CsZn2I5 (C2)

CsZn2I5 was built from CsBe2I5 (C2; itself a constructed crystal) by replacing Be by Zn.

How was it computed?
r2SCAN: meta-GGA DFT (our DFT code), gave the structure
HSE06: hybrid DFT (our DFT code), relaxed for itself
PBEsol: plane-wave DFT (our DFT code), relaxed for itself
HSE12+SOC: hybrid DFT (our DFT code), relaxed for itself

Computing times, on virtual CPUs of a shared AMD EPYC server
Method | k-points | One run
r2SCAN (our DFT code) | 5×5×3 | 1.8 min on 1 CPU
r2SCAN (GPAW) | 5×5×3 | not given
PBEsol (our DFT code) | 5×5×3 | 59 s on 1 CPU
SCAN (GPAW) | 5×5×3 | not given
HSE06 (our DFT code) | 5×5×3 | 68 s on 4 CPUs
HSE12+SOC (our DFT code) | 3×3×2 | 3.6 min on 6 CPUs
One run is the wall time to compute the 8-atom cell from scratch, at fixed geometry with those k-points, plus any analysis of its bands, orbitals and charges, which differs between methods. Semilocal runs correct the energies, forces and stresses of HSE12+SOC (our DFT code) for a coarse k-mesh, and a single run's time leaves them out.

The formation energy's elemental references include the I2 molecule. HSE12 is a refit of the screened hybrid HSE06, with more exact exchange.

What does the calculation predict?
Property | r2SCAN | HSE06 | PBEsol | HSE12+SOC
Band gap (eV) | 3.70 | 4.19 | 3.07 | 4.17
Formation energy (eV/atom) | −1.144 | −1.081 | −1.018 | n/a
Volume per atom (Å³) | 42.73 | 45.18 | 40.08 | 44.72
Bulk modulus (GPa) | 8 | 6 | 8 | 6
Harmonic-mean electron mass (m_e) | 0.397 | 0.368 | 0.324 | 0.356
Harmonic-mean hole mass (m_e) | n/a | n/a | n/a | 0.89

In r2SCAN the gap is direct; the valence edge is mainly I p.

What is known of its stability?
At 0 K, PBEsol finds a vibration that is very soft or unstable, though GAM in the program VASP finds no imaginary vibration at the zone centre.

Where are the atoms?
The crystal is monoclinic (C2). Its primitive cell in extended XYZ format, in Å:
8
Lattice="6.4036 -3.141 -0.0559 6.4036 3.141 -0.0559 -1.5206 0 8.5116" pbc="T T T"
Zn 7.596 1.136 4.969
Zn 3.691 1.136 3.431
I 5.643 2.761 4.2
I 7.198 -0.082 7.172
I 4.089 -0.082 1.227
I 8.085 -0.335 2.854
I 3.202 -0.335 5.546
Cs 6.404 3.012 -0.056

Zn has 4 I at 2.55 to 2.66 Å.